Relaxed structures: Fm-3m NiSi2(111) on P63mc Ru7B3(0001)

4 cells of NiSi2(111) on 1 of Ru7B3(0001), with [01-1] along [11-20]; the film is strained by −1.9% and −1.9% in the plane and +1.6% along its normal. The learned potential PET-MAD placed the film on the substrate, for up to three pairs of terminations. DFT then relaxed up to 6 Å on each side of the interface, with the rest of the substrate held and the rest of the film rigid, and the same atoms of each slab alone.

The interface (15 B, 16 Ni, 35 Ru and 32 Si atoms), relaxed in r2SCAN+rVV10:
98
Lattice="7.4536 0 0 -3.7268 6.455 0 0 0 36" pbc="T T F"
B 2.046 1.179 6.56
B 5.413 1.178 6.561
B 3.731 4.094 6.562
Ru 0.003 1.609 6.784
Ru -2.332 5.648 6.785
Ru 2.337 5.647 6.786
Ru 3.727 0.47 7.413
Ru 2.274 2.991 7.413
Ru 5.185 2.991 7.41
Ru 0.003 4.304 7.481
B 0.001 2.462 8.651
B -1.594 5.22 8.651
B 1.595 5.223 8.651
Ru 1.399 0.806 8.943
Ru 6.054 0.808 8.942
Ru 3.728 4.838 8.944
Ru 3.724 2.15 9.746
Ru -1.411 3.486 9.842
Ru 1.411 3.488 9.842
Ru -0.001 5.93 9.842
B 2.124 1.225 10.919
B 5.33 1.225 10.918
B 3.726 4.003 10.919
Ru 0 1.571 11.348
Ru -2.366 5.67 11.348
Ru 2.366 5.67 11.348
Ru -0.002 4.304 12.095
Ru 3.728 0.568 12.188
Ru 2.356 2.943 12.188
Ru 5.097 2.941 12.189
B -0.001 2.437 13.247
B -1.618 5.238 13.248
B 1.616 5.237 13.247
Ru 1.391 0.803 13.694
Ru 6.062 0.803 13.692
Ru 3.726 4.849 13.694
Ru -1.353 3.52 14.514
Ru 1.354 3.522 14.513
Ru 0.002 5.867 14.514
Ru 3.728 2.152 14.571
B 2.119 1.226 15.71
B 5.334 1.224 15.711
B 3.725 4.008 15.71
Ru -0.001 1.616 15.958
Ru -2.327 5.647 15.956
Ru 2.327 5.648 15.958
Ru -0.002 4.304 16.689
Ru 3.725 0.491 16.891
Ru 2.286 2.984 16.894
Ru 5.164 2.984 16.89
Si 0.006 2.203 18.284
Si -1.82 5.358 18.281
Si 1.823 5.353 18.284
Si 3.729 2.152 18.639
Ni 0.005 0 19.222
Ni -1.827 3.245 19.416
Ni 1.841 3.243 19.423
Ni 0.005 6.42 19.418
Si 1.837 1.055 20.074
Si 5.629 1.057 20.071
Si 3.734 4.341 20.074
Si 0.007 4.302 20.162
Si 0.006 0 21.557
Si -1.843 3.235 21.65
Si 1.858 3.234 21.654
Si 0.006 6.439 21.651
Ni 1.858 1.067 22.467
Ni 5.61 1.068 22.466
Ni 0.008 4.302 22.529
Ni 3.735 4.318 22.467
Si 3.736 2.15 23.238
Si 0.009 2.143 23.269
Si -1.859 5.38 23.27
Si 1.879 5.381 23.268
Si 1.878 1.071 24.801
Si 5.605 1.071 24.801
Si 0.014 4.298 24.801
Si 3.741 4.298 24.801
Ni 0.014 2.146 25.588
Ni 3.741 2.146 25.588
Ni -1.849 5.373 25.588
Ni 1.877 5.373 25.588
Si -1.849 3.222 26.418
Si 1.878 3.222 26.418
Si -3.712 6.449 26.418
Si 0.014 6.449 26.418
Si 0.012 2.148 27.957
Si 3.739 2.148 27.957
Si -1.852 5.375 27.957
Si 1.875 5.375 27.957
Ni -1.852 3.223 28.714
Ni 1.875 3.223 28.714
Ni -3.715 6.45 28.714
Ni 0.012 6.45 28.714
Si 1.876 1.072 29.501
Si 5.603 1.072 29.501
Si 0.012 4.299 29.501
Si 3.739 4.299 29.501

The strained slab of Fm-3m NiSi2(111) alone (16 Ni and 32 Si atoms), relaxed in r2SCAN+rVV10:
48
Lattice="7.4536 0 0 -3.7268 6.455 0 0 0 24" pbc="T T F"
Si 0.01 2.155 6.598
Si 3.737 2.155 6.598
Si -1.853 5.382 6.598
Si 1.874 5.382 6.598
Ni 0.011 0.002 7.334
Ni 3.738 0.002 7.334
Ni -1.852 3.23 7.334
Ni 1.875 3.23 7.334
Si 1.874 1.079 8.064
Si 5.601 1.079 8.064
Si 0.011 4.306 8.064
Si 3.737 4.306 8.064
Si 0.016 -0.001 9.616
Si 3.743 -0.001 9.616
Si -1.847 3.227 9.616
Si 1.879 3.227 9.616
Ni 1.879 1.076 10.431
Ni 5.605 1.076 10.431
Ni 0.015 4.303 10.431
Ni 3.742 4.303 10.431
Si 0.013 2.152 11.232
Si 3.74 2.152 11.232
Si -1.85 5.38 11.232
Si 1.877 5.38 11.232
Si 1.882 1.073 12.762
Si 5.609 1.073 12.762
Si 0.019 4.3 12.762
Si 3.746 4.3 12.762
Ni 0.018 2.148 13.55
Ni 3.745 2.148 13.55
Ni -1.845 5.375 13.55
Ni 1.882 5.375 13.55
Si -1.845 3.224 14.379
Si 1.882 3.224 14.379
Si -3.708 6.451 14.379
Si 0.019 6.451 14.379
Si 0.016 2.15 15.918
Si 3.743 2.15 15.918
Si -1.847 5.377 15.918
Si 1.88 5.377 15.918
Ni -1.847 3.225 16.675
Ni 1.88 3.225 16.675
Ni -3.711 6.452 16.675
Ni 0.016 6.452 16.675
Si 1.88 1.074 17.462
Si 5.607 1.074 17.462
Si 0.017 4.301 17.462
Si 3.743 4.301 17.462

The interface (15 B, 16 Ni, 35 Ru and 32 Si atoms), relaxed in r2SCAN+rVV10:
98
Lattice="7.4536 0 0 -3.7268 6.455 0 0 0 38.4" pbc="T T F"
Ru 3.722 2.145 7.553
Ru -1.298 3.55 7.625
Ru 1.302 3.549 7.625
Ru 0.004 5.793 7.625
B 2.018 1.162 8.205
B 5.436 1.162 8.198
B 3.728 4.12 8.202
Ru 0 1.593 8.879
Ru -2.344 5.653 8.879
Ru 2.346 5.654 8.88
Ru 3.727 0.63 9.765
Ru 2.413 2.906 9.767
Ru 5.037 2.905 9.764
Ru -0.006 4.303 9.783
B 0.001 2.413 10.831
B -1.639 5.246 10.836
B 1.634 5.247 10.831
Ru 1.386 0.799 11.251
Ru 6.066 0.799 11.251
Ru 3.726 4.852 11.252
Ru 3.725 2.151 12.08
Ru -1.373 3.508 12.091
Ru 1.368 3.511 12.092
Ru -0.002 5.885 12.094
B 2.114 1.221 13.204
B 5.336 1.221 13.205
B 3.725 4.011 13.206
Ru -0.001 1.595 13.617
Ru -2.339 5.652 13.613
Ru 2.342 5.654 13.617
Ru 3.724 0.518 14.416
Ru 2.311 2.966 14.415
Ru 5.14 2.967 14.416
Ru -0.003 4.304 14.413
B -0.001 2.501 15.599
B -1.562 5.201 15.604
B 1.558 5.2 15.6
Ru 1.347 0.775 15.925
Ru 6.104 0.775 15.923
Ru 3.726 4.895 15.925
Ru 3.725 2.149 16.708
Ru -1.519 3.423 16.85
Ru -0.001 6.054 16.849
Ru 1.515 3.424 16.851
B 5.284 1.249 17.778
B 2.165 1.25 17.779
B 3.726 3.95 17.779
Ru -0.003 1.684 18.183
Ru -2.266 5.608 18.181
Ru 2.263 5.61 18.182
Si -0.004 4.303 18.705
Si 1.84 1.055 19.837
Si 5.611 1.058 19.837
Si 3.729 4.326 19.837
Ni 3.727 2.146 20.696
Ni 0.001 2.157 20.735
Ni -1.85 5.366 20.735
Ni 1.852 5.366 20.733
Si 3.727 0.005 21.446
Si 1.874 3.215 21.448
Si 5.582 3.216 21.446
Si 3.728 6.447 21.493
Si 3.725 2.147 22.955
Si -0.002 2.166 22.983
Si -1.846 5.362 22.982
Si 1.844 5.364 22.982
Ni 3.728 0.003 23.847
Ni 1.87 3.217 23.847
Ni 5.583 3.216 23.847
Ni 3.728 6.448 23.83
Si 1.867 1.069 24.623
Si 5.592 1.068 24.623
Si 0.002 4.296 24.613
Si 3.729 4.294 24.623
Si 1.867 3.219 26.16
Si 5.594 3.219 26.16
Si 0.004 6.446 26.16
Si 3.731 6.446 26.16
Ni 1.867 1.066 26.947
Ni 5.594 1.066 26.947
Ni 0.004 4.293 26.947
Ni 3.73 4.293 26.947
Si 0.004 2.142 27.777
Si 3.731 2.142 27.777
Si -1.86 5.369 27.777
Si 1.867 5.369 27.777
Si 1.865 1.068 29.316
Si 5.591 1.068 29.316
Si 0.001 4.295 29.316
Si 3.728 4.295 29.316
Ni 0.001 2.143 30.072
Ni 3.728 2.143 30.072
Ni -1.862 5.371 30.072
Ni 1.865 5.371 30.072
Si 1.865 3.219 30.86
Si 5.592 3.219 30.86
Si 0.002 6.447 30.86
Si 3.729 6.447 30.86
